Relaxed structures: Pm-3m Sr3SnO(100) on Fm-3m YB12(100)

1 cell of Sr3SnO(100) on 1 of YB12(100), with [001] along [011]; the film is strained by +3.2% and +3.2% in the plane and −1.8% along its normal. The learned potential PET-MAD placed the film on the substrate, for up to three pairs of terminations. DFT then relaxed up to 6 Å on each side of the interface, with the rest of the substrate held and the rest of the film rigid, and the same atoms of each slab alone.

The interface (36 B, 3 O, 3 Sn, 9 Sr and 3 Y atoms), relaxed in r2SCAN+rVV10:
54
Lattice="5.2946 0 0 0 5.2946 0 0 0 38.4" pbc="T T F"
B 3.713 0.28 6.943
B 5.015 1.573 6.936
Y 2.63 2.656 7.062
B 2.045 0.102 7.186
B 5.193 3.235 7.201
B 0.921 0.936 8.147
B 0.979 4.314 8.06
B 4.359 4.371 8.146
B 4.457 0.84 8.39
B 1.785 1.75 9.428
B 1.762 3.53 9.396
B 3.543 3.509 9.424
B 3.573 1.72 9.557
B 2.601 0.832 10.718
B 0.878 2.668 10.691
B 4.462 2.693 10.717
B 2.627 4.416 10.691
Y 0.009 5.285 10.694
B 1.753 1.753 11.957
B 3.542 1.753 11.957
B 1.753 3.542 11.957
B 3.542 3.542 11.957
B 0.911 0.926 13.202
B 4.419 0.876 13.178
B 0.867 4.423 13.189
B 4.366 4.387 13.211
Y 2.624 2.64 14.271
B 1.798 0.041 14.465
B 0.004 1.806 14.466
B 5.232 3.533 14.48
B 3.525 5.277 14.493
B 4.276 1.062 15.697
B 1.032 4.284 15.651
B 0.691 0.703 15.91
B 4.634 4.652 16.009
B 2.088 3.286 16.621
B 3.305 2.137 16.663
B 1.698 1.703 16.816
B 3.695 3.787 17.234
Sr 1.029 4.418 18.596
O 3.749 4.111 18.751
Sr 3.856 1.487 18.985
Sn 1.131 1.542 21.316
Sr 3.705 4.142 21.287
Sr 3.737 1.515 23.798
Sr 1.09 4.162 23.798
O 3.737 4.162 23.798
Sn 1.09 1.515 26.319
Sr 3.737 4.162 26.319
Sr 3.737 1.519 28.839
Sr 1.089 4.163 28.836
O 3.736 4.157 28.892
Sn 1.089 1.515 31.078
Sr 3.735 4.161 31.453

The slab of Fm-3m YB12(100) alone (36 B and 3 Y atoms), relaxed in r2SCAN+rVV10:
39
Lattice="5.2946 0 0 0 5.2946 0 0 0 23.04" pbc="T T F"
B 3.713 0.28 6.618
B 5.015 1.573 6.611
Y 2.63 2.656 6.737
B 2.045 0.102 6.862
B 5.193 3.235 6.877
B 0.979 4.314 7.736
B 0.921 0.936 7.823
B 4.359 4.371 7.822
B 4.457 0.84 8.066
B 1.785 1.75 9.103
B 1.762 3.53 9.072
B 3.543 3.509 9.1
B 3.573 1.72 9.233
B 2.601 0.832 10.393
B 0.878 2.668 10.366
B 4.462 2.693 10.392
B 2.627 4.416 10.366
Y 0.009 5.285 10.369
B 1.753 1.753 11.633
B 3.542 1.753 11.633
B 1.753 3.542 11.633
B 3.542 3.542 11.633
B 0.867 0.879 12.834
B 4.414 4.426 12.837
B 4.38 0.914 12.888
B 0.91 4.384 12.894
Y 2.64 2.654 13.942
B 3.507 5.293 14.15
B 1.773 0.015 14.152
B 0.006 1.784 14.151
B 5.284 3.518 14.151
B 1.03 1.039 15.417
B 4.252 4.261 15.41
B 4.621 0.67 15.576
B 0.657 4.634 15.582
B 3.631 1.656 16.415
B 3.232 3.245 16.441
B 1.643 3.644 16.422
B 2.045 2.059 16.45

The strained slab of Pm-3m Sr3SnO(100) alone (3 O, 3 Sn and 9 Sr atoms), relaxed in r2SCAN+rVV10:
15
Lattice="5.2946 0 0 0 5.2946 0 0 0 25.92" pbc="T T F"
Sr 3.678 1.616 6.568
Sr 1.025 4.255 6.568
O 3.689 4.241 6.74
Sn 1.034 1.605 9.084
Sr 3.68 4.256 9.142
Sr 3.683 1.608 11.673
Sr 1.036 4.255 11.673
O 3.683 4.255 11.673
Sn 1.036 1.608 14.193
Sr 3.683 4.255 14.193
Sr 3.683 1.611 16.713
Sr 1.035 4.256 16.71
O 3.682 4.25 16.767
Sn 1.034 1.608 18.952
Sr 3.68 4.253 19.328

The interface (36 B, 3 O, 3 Sn, 9 Sr and 3 Y atoms), relaxed in r2SCAN+rVV10:
54
Lattice="5.2946 0 0 0 5.2946 0 0 0 38.4" pbc="T T F"
B 3.713 0.28 7.047
B 5.015 1.573 7.04
Y 2.63 2.656 7.166
B 2.045 0.102 7.291
B 5.193 3.235 7.306
B 0.979 4.314 8.165
B 0.921 0.936 8.252
B 4.359 4.371 8.251
B 4.457 0.84 8.495
B 1.785 1.75 9.532
B 1.762 3.53 9.5
B 3.543 3.509 9.529
B 3.573 1.72 9.662
B 2.601 0.832 10.822
B 0.878 2.668 10.795
B 4.462 2.693 10.822
B 2.627 4.416 10.795
Y 0.009 5.285 10.798
B 1.753 1.753 12.062
B 3.542 1.753 12.062
B 1.753 3.542 12.062
B 3.542 3.542 12.062
B 0.873 0.883 13.278
B 4.38 0.913 13.295
B 0.911 4.383 13.302
B 4.415 4.426 13.26
Y 2.642 2.659 14.406
B 3.505 0.012 14.558
B 5.263 1.798 14.557
B 5.294 3.51 14.558
B 1.793 5.276 14.557
B 1.026 1.032 15.752
B 4.279 4.284 15.776
B 4.608 0.7 15.972
B 0.695 4.614 15.972
B 2.009 2.012 16.82
B 3.29 3.292 16.849
B 3.648 1.672 16.973
B 1.667 3.653 16.97
Sr 5.03 5.036 18.586
Sn 2.499 2.513 19.093
O 5.095 5.1 21.341
Sr 5.093 2.445 21.372
Sr 2.434 5.103 21.37
Sn 2.438 2.447 23.842
Sr 5.086 5.094 23.842
Sr 5.086 2.447 26.363
Sr 2.438 5.094 26.363
O 5.086 5.094 26.363
Sr 5.081 5.091 28.891
Sn 2.437 2.447 29.013
O 5.087 5.088 31.293
Sr 5.08 2.441 31.444
Sr 2.428 5.087 31.438

The strained slab of Pm-3m Sr3SnO(100) alone (3 O, 3 Sn and 9 Sr atoms), relaxed in r2SCAN+rVV10:
15
Lattice="5.2946 0 0 0 5.2946 0 0 0 25.92" pbc="T T F"
Sr 5.04 5.054 6.653
Sn 2.392 2.407 7.068
Sr 5.04 2.407 9.208
Sr 2.394 5.054 9.208
O 5.041 5.054 9.22
Sn 2.394 2.407 11.735
Sr 5.041 5.054 11.735
Sr 5.041 2.407 14.256
Sr 2.394 5.054 14.256
O 5.041 5.054 14.256
Sr 5.037 5.051 16.784
Sn 2.392 2.406 16.906
O 5.042 5.047 19.186
Sr 5.035 2.4 19.337
Sr 2.384 5.046 19.331

The interface (36 B, 3 O, 3 Sn, 9 Sr and 3 Y atoms), relaxed in r2SCAN+rVV10:
54
Lattice="5.2946 0 0 0 5.2946 0 0 0 38.4" pbc="T T F"
B 4.696 0.597 6.741
B 1.008 1.003 6.694
B 4.295 4.289 6.691
B 0.596 4.701 6.726
B 1.986 1.983 7.553
B 3.313 3.313 7.551
B 1.616 3.678 7.745
B 3.682 1.615 7.759
B 2.629 0.864 8.98
B 0.867 2.636 8.979
B 4.432 2.663 8.98
B 2.654 4.429 8.979
Y 0 5.292 9.17
B 1.737 1.737 10.247
B 3.558 3.559 10.246
B 3.52 1.776 10.27
B 1.779 3.517 10.276
B 0.894 0.894 11.485
B 4.4 0.894 11.485
B 0.894 4.4 11.485
B 4.4 4.4 11.485
B 0.022 1.81 12.739
Y 2.643 2.651 12.743
B 3.488 5.269 12.74
B 0.016 3.519 12.759
B 1.778 5.275 12.758
B 4.375 0.921 13.942
B 0.869 0.894 14.016
B 0.883 4.413 14.044
B 4.403 4.428 14.024
B 3.493 1.803 15.102
B 1.716 1.73 15.265
B 3.571 3.581 15.278
B 1.675 3.619 15.35
B 0.656 2.563 16.28
B 2.72 4.661 16.256
B 2.843 1.075 16.512
B 4.237 2.441 16.503
Y 0.014 5.28 16.46
O 0.06 5.219 19.026
Sr 0.032 2.583 19.116
Sr 2.692 5.242 19.108
Sn 2.701 2.575 21.534
Sr 0.055 5.223 21.572
Sr 0.055 2.575 24.087
O 0.055 5.223 24.087
Sr 2.703 5.223 24.087
Sn 2.703 2.575 26.607
Sr 0.055 5.223 26.607
Sr 0.055 2.579 29.127
Sr 2.702 5.223 29.124
O 0.054 5.218 29.181
Sn 2.701 2.575 31.366
Sr 0.052 5.221 31.742

The slab of Fm-3m YB12(100) alone (36 B and 3 Y atoms), relaxed in r2SCAN+rVV10:
39
Lattice="5.2946 0 0 0 5.2946 0 0 0 23.04" pbc="T T F"
B 1.008 1.003 6.612
B 4.295 4.289 6.61
B 0.596 4.701 6.645
B 4.696 0.597 6.66
B 1.986 1.983 7.472
B 3.313 3.313 7.47
B 3.682 1.615 7.678
B 1.616 3.678 7.664
B 2.629 0.864 8.899
B 0.867 2.636 8.898
B 4.432 2.663 8.899
B 2.654 4.429 8.898
Y 0 5.292 9.089
B 1.737 1.737 10.165
B 3.52 1.776 10.189
B 1.779 3.517 10.195
B 3.558 3.559 10.165
B 0.894 0.894 11.403
B 4.4 0.894 11.403
B 0.894 4.4 11.403
B 4.4 4.4 11.403
Y 2.652 2.652 12.647
B 5.249 1.812 12.658
B 5.281 3.523 12.682
B 1.812 5.25 12.658
B 3.523 5.282 12.682
B 0.905 0.905 13.84
B 4.4 0.924 13.936
B 0.923 4.401 13.935
B 4.445 4.446 13.98
B 1.777 1.778 15.01
B 3.555 1.742 15.223
B 1.741 3.556 15.223
B 3.657 3.658 15.32
B 4.699 2.583 16.155
B 2.583 4.701 16.154
Y 0.017 0.017 16.299
B 2.401 1.07 16.441
B 1.069 2.402 16.441
